Relaxed structures: Pmc21 ScAlN2(100) [wurtzite (11-20)] on P-3m1 SrMg2Sb2(10-11)

3 cells of ScAlN2(100) on 2 of SrMg2Sb2(10-11), with [001] along [1-210]; the film is strained by −0.5% and −4.5% in the plane and +2.7% along its normal. The learned potential PET-MAD placed the film on the substrate, for up to three pairs of terminations. DFT then relaxed up to 6 Å on each side of the interface, with the rest of the substrate held and the rest of the film rigid, and the same atoms of each slab alone.

The interface (36 Al, 28 Mg, 72 N, 28 Sb, 36 Sc and 14 Sr atoms), relaxed in r2SCAN+rVV10:
214
Lattice="4.7136 0 0 0 17.6502 0 0 0 57.6" pbc="T T F"
Mg 0 2.51 6.875
Mg 2.356 11.335 6.875
Sb 2.357 3.942 7.233
Sb 0 12.767 7.233
Sr 0 6.354 7.592
Sr 2.357 15.179 7.592
Sb 2.356 8.712 7.751
Sb 0 17.537 7.751
Mg 2.357 1.259 8.637
Mg 0.001 10.084 8.637
Mg 2.359 4.345 10.085
Mg 0.002 13.17 10.085
Sb 0 5.801 10.879
Sb 2.357 14.626 10.879
Sr 2.356 8.229 11.144
Sr 0 17.054 11.144
Sb 2.357 1.799 11.433
Sb 0 10.624 11.433
Mg 0 3.223 12.225
Mg 2.357 12.048 12.225
Mg 0 6.258 13.711
Mg 2.357 15.084 13.711
Sb 2.357 7.683 14.502
Sb 0 16.508 14.502
Sr 2.357 1.272 14.777
Sr 0 10.098 14.777
Sb 0 3.687 15.052
Sb 2.357 12.512 15.052
Mg 2.357 5.111 15.844
Mg 0 13.937 15.844
Mg 2.357 8.147 17.33
Mg 0 16.972 17.33
Sb 2.357 0.746 18.121
Sb 0 9.571 18.121
Sr 0 3.161 18.396
Sr 2.357 11.986 18.396
Sb 2.357 5.575 18.671
Sb 0 14.4 18.671
Mg 0 7 19.463
Mg 2.357 15.825 19.463
Mg 2.357 1.21 20.949
Mg 0 10.035 20.949
Sb 0 2.634 21.74
Sb 2.357 11.459 21.74
Sr 2.357 5.049 22.015
Sr 0 13.874 22.015
Sb 0 7.463 22.29
Sb 2.357 16.289 22.29
Mg 0 0.063 23.082
Mg 2.357 8.888 23.082
Mg 0 3.098 24.568
Mg 2.357 11.923 24.568
Sb 2.357 4.522 25.36
Sb 0 13.347 25.36
Sr 0.001 6.892 25.666
Sr 2.358 15.75 25.684
Sb 2.355 9.308 25.88
Sb 0.001 0.497 25.95
Mg 4.711 10.75 26.507
Mg 2.358 1.949 26.7
Mg 2.371 4.959 28.216
Mg 0 13.755 28.174
Sb 0.001 6.364 29.081
Sr 2.375 8.673 29.193
Sb 4.694 11.154 29.243
Sb 2.354 15.022 29.181
Sr 0.067 17.362 29.39
Sb 2.388 2.288 29.53
Mg 0.043 3.627 29.985
Mg 2.358 12.347 30.1
N 4.488 3.993 31.938
N 2.134 5.725 31.936
N 4.446 15.867 31.909
Al 0.302 5.757 32.013
N 2.118 11.539 31.974
Al 2.607 15.829 31.957
N 2.056 17.581 32.012
Al 2.644 3.99 32.078
N 4.44 9.695 32.1
Al 0.271 11.435 32.092
Al 2.711 9.917 32.487
Al 0.345 17.424 32.501
Sc 2.506 6.695 33.64
N 4.645 12.555 33.634
Sc 2.465 12.694 33.645
Sc 0.093 14.703 33.555
N 2.29 14.791 33.614
Sc 2.518 0.943 33.708
Sc 0.158 2.995 33.663
N 2.317 3.043 33.711
N 4.667 6.632 33.698
Sc 0.157 8.711 33.785
N 4.649 0.891 33.872
N 2.281 8.827 33.877
N 4.509 15.731 35.334
Al 2.622 3.914 35.415
N 4.507 3.997 35.401
N 2.151 5.696 35.403
Al 0.267 5.781 35.407
N 4.495 9.91 35.423
N 2.144 11.614 35.356
Al 0.248 11.692 35.384
Al 2.607 15.662 35.36
N 2.147 17.453 35.4
Al 2.616 9.813 35.478
Al 0.263 17.537 35.47
N 4.675 0.819 37.1
Sc 2.495 0.873 37.099
Sc 0.136 2.944 37.1
N 2.316 2.998 37.1
N 4.675 6.703 37.1
Sc 2.495 6.757 37.099
Sc 0.136 8.827 37.1
N 2.316 8.881 37.1
Sc 2.495 12.64 37.099
N 4.675 12.586 37.1
Sc 0.136 14.71 37.1
N 2.316 14.764 37.1
Al 2.615 3.906 38.805
N 4.505 3.996 38.806
N 2.148 5.704 38.805
Al 0.259 5.795 38.806
Al 2.615 9.789 38.805
N 4.505 9.88 38.806
N 2.148 11.588 38.805
Al 0.259 11.678 38.806
Al 2.615 15.673 38.805
N 4.505 15.763 38.806
N 2.148 17.471 38.805
Al 0.259 17.561 38.806
N 4.675 0.819 40.511
Sc 2.495 0.873 40.511
Sc 0.136 2.944 40.511
N 2.316 2.998 40.511
N 4.675 6.703 40.511
Sc 2.495 6.757 40.511
Sc 0.136 8.827 40.511
N 2.316 8.881 40.511
Sc 2.495 12.64 40.511
N 4.675 12.586 40.511
Sc 0.136 14.71 40.511
N 2.316 14.764 40.511
Al 2.615 3.906 42.216
N 4.505 3.996 42.217
N 2.148 5.704 42.216
Al 0.259 5.795 42.217
Al 2.615 9.789 42.216
N 4.505 9.88 42.217
N 2.148 11.588 42.216
Al 0.259 11.678 42.217
Al 2.615 15.673 42.216
N 4.505 15.763 42.217
N 2.148 17.471 42.216
Al 0.259 17.561 42.217
N 4.675 0.819 43.922
Sc 2.495 0.873 43.922
Sc 0.136 2.944 43.922
N 2.316 2.998 43.922
N 4.675 6.703 43.922
Sc 2.495 6.757 43.922
Sc 0.136 8.827 43.922
N 2.316 8.881 43.922
Sc 2.495 12.64 43.922
N 4.675 12.586 43.922
Sc 0.136 14.71 43.922
N 2.316 14.764 43.922
Al 2.615 3.906 45.627
N 4.505 3.996 45.628
N 2.148 5.704 45.627
Al 0.259 5.795 45.628
Al 2.615 9.789 45.627
N 4.505 9.88 45.628
N 2.148 11.588 45.627
Al 0.259 11.678 45.628
Al 2.615 15.673 45.627
N 4.505 15.763 45.628
N 2.148 17.471 45.627
Al 0.259 17.561 45.628
N 4.674 0.816 47.312
Sc 2.486 0.874 47.33
Sc 0.127 2.944 47.332
N 2.317 3.004 47.313
N 4.674 6.699 47.312
Sc 2.486 6.758 47.33
Sc 0.127 8.827 47.332
N 2.317 8.887 47.313
Sc 2.486 12.641 47.33
N 4.674 12.582 47.312
Sc 0.127 14.711 47.332
N 2.317 14.77 47.313
Al 2.586 3.88 49.037
Al 0.23 5.824 49.037
Al 2.586 9.764 49.037
Al 0.23 11.707 49.037
Al 2.586 15.647 49.037
Al 0.23 17.591 49.037
N 4.502 3.998 49.067
N 2.145 5.706 49.066
N 4.502 9.881 49.067
N 2.145 11.59 49.066
N 4.502 15.764 49.067
N 2.145 17.473 49.066
N 4.644 0.907 50.643
N 2.288 2.915 50.644
N 4.644 6.79 50.643
N 2.288 8.799 50.644
N 4.644 12.674 50.643
N 2.288 14.682 50.644
Sc 2.438 0.893 50.754
Sc 0.081 2.929 50.757
Sc 2.438 6.777 50.754
Sc 0.081 8.812 50.757
Sc 2.438 12.66 50.754
Sc 0.081 14.696 50.757

The strained slab of Pmc21 ScAlN2(100) [wurtzite (11-20)] alone (36 Al, 72 N and 36 Sc atoms), relaxed in r2SCAN+rVV10:
144
Lattice="4.7136 0 0 0 17.6502 0 0 0 32" pbc="T T F"
N 4.446 3.944 6.609
N 2.09 5.755 6.609
N 4.447 9.827 6.609
N 2.09 11.639 6.609
N 4.446 15.711 6.609
N 2.09 17.522 6.608
Al 2.677 4.085 6.885
Al 0.32 5.614 6.885
Al 2.677 9.969 6.885
Al 0.32 11.498 6.885
Al 2.677 15.852 6.885
Al 0.32 17.381 6.885
Sc 2.493 0.902 8.301
Sc 0.136 2.913 8.301
Sc 2.493 6.785 8.301
Sc 0.136 8.797 8.301
Sc 2.493 12.669 8.301
Sc 0.136 14.68 8.301
N 4.65 0.802 8.379
N 2.293 3.013 8.379
N 4.65 6.686 8.379
N 2.293 8.897 8.379
N 4.65 12.569 8.379
N 2.293 14.78 8.379
N 4.504 3.991 10.028
N 2.148 5.707 10.028
N 4.505 9.875 10.028
N 2.148 11.59 10.028
N 4.505 15.758 10.028
N 2.148 17.474 10.028
Al 2.616 3.914 10.062
Al 0.26 5.784 10.062
Al 2.616 9.798 10.062
Al 0.26 11.667 10.062
Al 2.616 15.681 10.062
Al 0.26 17.551 10.062
N 4.675 0.818 11.74
Sc 2.496 0.872 11.739
Sc 0.136 2.943 11.74
N 2.317 2.997 11.74
N 4.675 6.702 11.74
Sc 2.496 6.756 11.739
Sc 0.136 8.826 11.74
N 2.317 8.88 11.74
Sc 2.496 12.639 11.739
N 4.675 12.585 11.74
Sc 0.136 14.71 11.74
N 2.317 14.763 11.74
Al 2.616 3.905 13.445
N 4.505 3.995 13.446
N 2.149 5.703 13.444
Al 0.26 5.794 13.446
Al 2.616 9.788 13.445
N 4.505 9.879 13.446
N 2.149 11.587 13.444
Al 0.26 11.677 13.446
Al 2.616 15.672 13.445
N 4.505 15.762 13.446
N 2.149 17.47 13.444
Al 0.26 17.56 13.446
N 4.675 0.818 15.151
Sc 2.496 0.872 15.15
Sc 0.136 2.943 15.151
N 2.317 2.997 15.151
N 4.675 6.702 15.151
Sc 2.496 6.756 15.15
Sc 0.136 8.826 15.151
N 2.317 8.88 15.151
Sc 2.496 12.639 15.15
N 4.675 12.585 15.151
Sc 0.136 14.71 15.151
N 2.317 14.763 15.151
Al 2.616 3.905 16.856
N 4.505 3.995 16.857
N 2.149 5.703 16.855
Al 0.26 5.794 16.857
Al 2.616 9.788 16.856
N 4.505 9.879 16.857
N 2.149 11.587 16.855
Al 0.26 11.677 16.857
Al 2.616 15.672 16.856
N 4.505 15.762 16.857
N 2.149 17.47 16.855
Al 0.26 17.56 16.857
N 4.675 0.818 18.562
Sc 2.496 0.872 18.561
Sc 0.136 2.943 18.562
N 2.317 2.997 18.562
N 4.675 6.702 18.562
Sc 2.496 6.756 18.561
Sc 0.136 8.826 18.562
N 2.317 8.88 18.562
Sc 2.496 12.639 18.561
N 4.675 12.585 18.562
Sc 0.136 14.71 18.562
N 2.317 14.763 18.562
Al 2.616 3.905 20.267
N 4.505 3.995 20.268
N 2.149 5.703 20.267
Al 0.26 5.794 20.268
Al 2.616 9.788 20.267
N 4.505 9.879 20.268
N 2.149 11.587 20.267
Al 0.26 11.677 20.268
Al 2.616 15.672 20.267
N 4.505 15.762 20.268
N 2.149 17.47 20.267
Al 0.26 17.56 20.268
N 4.675 0.815 21.952
Sc 2.486 0.873 21.97
Sc 0.127 2.943 21.972
N 2.318 3.003 21.953
N 4.675 6.698 21.952
Sc 2.486 6.757 21.97
Sc 0.127 8.826 21.972
N 2.318 8.886 21.953
Sc 2.486 12.64 21.97
N 4.675 12.582 21.952
Sc 0.127 14.71 21.972
N 2.318 14.769 21.953
Al 2.586 3.879 23.677
N 4.503 3.997 23.707
N 2.145 5.705 23.706
Al 0.23 5.823 23.677
Al 2.586 9.763 23.677
N 4.503 9.88 23.707
N 2.145 11.589 23.706
Al 0.23 11.706 23.677
Al 2.586 15.646 23.677
N 4.503 15.763 23.707
N 2.145 17.472 23.706
Al 0.23 17.59 23.677
N 4.645 0.906 25.283
N 2.288 2.914 25.284
N 4.645 6.789 25.283
N 2.288 8.798 25.284
N 4.645 12.673 25.283
N 2.288 14.681 25.284
Sc 2.439 0.892 25.394
Sc 0.081 2.928 25.396
Sc 2.439 6.776 25.394
Sc 0.081 8.811 25.396
Sc 2.439 12.659 25.394
Sc 0.081 14.695 25.396

The strained slab of Pmc21 ScAlN2(100) [wurtzite (11-20)] alone (36 Al, 72 N and 36 Sc atoms), relaxed in r2SCAN+rVV10:
144
Lattice="4.7136 0 0 0 17.6502 0 0 0 32" pbc="T T F"
Sc 0.118 1.541 6.621
Sc 2.474 3.59 6.621
Sc 0.119 7.425 6.621
Sc 2.475 9.473 6.621
Sc 0.117 13.309 6.621
Sc 2.474 15.357 6.62
N 2.279 1.57 6.734
N 4.636 3.561 6.733
N 2.28 7.454 6.734
N 4.636 9.445 6.734
N 2.279 13.338 6.734
N 4.635 15.328 6.733
N 4.505 0.473 8.3
Al 2.602 0.591 8.335
Al 0.245 4.54 8.335
N 2.147 4.657 8.3
N 4.505 6.357 8.299
Al 2.603 6.474 8.335
Al 0.246 10.423 8.335
N 2.147 10.541 8.3
N 4.504 12.24 8.3
Al 2.602 12.358 8.335
Al 0.245 16.307 8.335
N 2.147 16.424 8.3
Sc 0.143 1.531 10.024
N 2.317 1.47 10.048
Sc 2.5 3.599 10.024
N 4.674 3.66 10.047
Sc 0.143 7.414 10.024
N 2.317 7.354 10.048
Sc 2.5 9.483 10.024
N 4.674 9.543 10.047
N 2.317 13.237 10.048
Sc 0.143 13.298 10.024
Sc 2.5 15.366 10.024
N 4.674 15.427 10.048
N 4.513 0.477 11.732
Al 2.623 0.567 11.734
Al 0.266 4.562 11.733
N 2.156 4.652 11.734
N 4.513 6.36 11.732
Al 2.623 6.45 11.734
Al 0.266 10.445 11.733
N 2.156 10.536 11.734
N 4.513 12.244 11.732
Al 2.623 12.334 11.734
Al 0.266 16.329 11.733
N 2.156 16.419 11.734
Sc 0.146 1.529 13.438
N 2.325 1.475 13.439
Sc 2.5 3.6 13.439
N 4.68 3.653 13.439
Sc 0.146 7.412 13.438
N 2.325 7.359 13.439
Sc 2.5 9.483 13.439
N 4.68 9.537 13.439
N 2.325 13.242 13.439
Sc 0.146 13.296 13.438
Sc 2.5 15.366 13.439
N 4.68 15.42 13.439
N 4.513 0.477 15.143
Al 2.623 0.567 15.145
Al 0.266 4.562 15.144
N 2.156 4.652 15.145
N 4.513 6.36 15.143
Al 2.623 6.45 15.145
Al 0.266 10.445 15.144
N 2.156 10.536 15.145
N 4.513 12.244 15.143
Al 2.623 12.334 15.145
Al 0.266 16.329 15.144
N 2.156 16.419 15.145
Sc 0.146 1.529 16.849
N 2.325 1.475 16.85
Sc 2.5 3.6 16.85
Sc 0.146 7.412 16.849
N 2.325 7.359 16.85
Sc 2.5 9.483 16.85
N 2.325 13.242 16.85
Sc 0.146 13.296 16.849
Sc 2.5 15.366 16.85
N 4.68 3.653 16.85
N 4.68 9.537 16.85
N 4.68 15.42 16.85
N 4.513 0.477 18.555
Al 2.623 0.567 18.556
Al 0.266 4.562 18.555
N 2.156 4.652 18.556
N 4.513 6.36 18.555
Al 2.623 6.45 18.556
Al 0.266 10.445 18.555
N 2.156 10.536 18.556
N 4.513 12.244 18.555
Al 2.623 12.334 18.556
Al 0.266 16.329 18.555
N 2.156 16.419 18.556
Sc 0.146 1.529 20.261
N 2.325 1.475 20.261
Sc 2.5 3.6 20.261
N 4.68 3.653 20.261
Sc 0.146 7.412 20.261
N 2.325 7.359 20.261
Sc 2.5 9.483 20.261
N 4.68 9.537 20.261
N 2.325 13.242 20.261
Sc 0.146 13.296 20.261
Sc 2.5 15.366 20.261
N 4.68 15.42 20.261
Al 2.621 0.559 21.933
Al 0.264 4.57 21.933
Al 2.621 6.443 21.933
Al 0.264 10.453 21.933
Al 2.621 12.326 21.933
Al 0.264 16.337 21.933
N 4.513 0.48 21.978
N 2.155 4.649 21.978
N 4.513 6.363 21.978
N 2.155 10.532 21.978
N 4.513 12.247 21.978
N 2.155 16.416 21.978
N 2.301 1.46 23.623
N 4.658 3.671 23.622
N 2.301 7.344 23.623
N 4.658 9.554 23.622
N 2.301 13.227 23.623
N 4.658 15.438 23.622
Sc 0.141 1.557 23.698
Sc 2.497 3.573 23.7
Sc 0.141 7.441 23.698
Sc 2.497 9.457 23.7
Sc 0.141 13.324 23.698
Sc 2.497 15.34 23.7
Al 2.689 0.378 25.095
Al 0.332 4.754 25.095
Al 2.689 6.261 25.095
Al 0.332 10.638 25.095
Al 2.689 12.145 25.095
Al 0.332 16.521 25.095
N 4.454 0.533 25.397
N 2.098 4.599 25.395
N 4.454 6.417 25.397
N 2.098 10.482 25.395
N 4.454 12.3 25.397
N 2.098 16.365 25.395
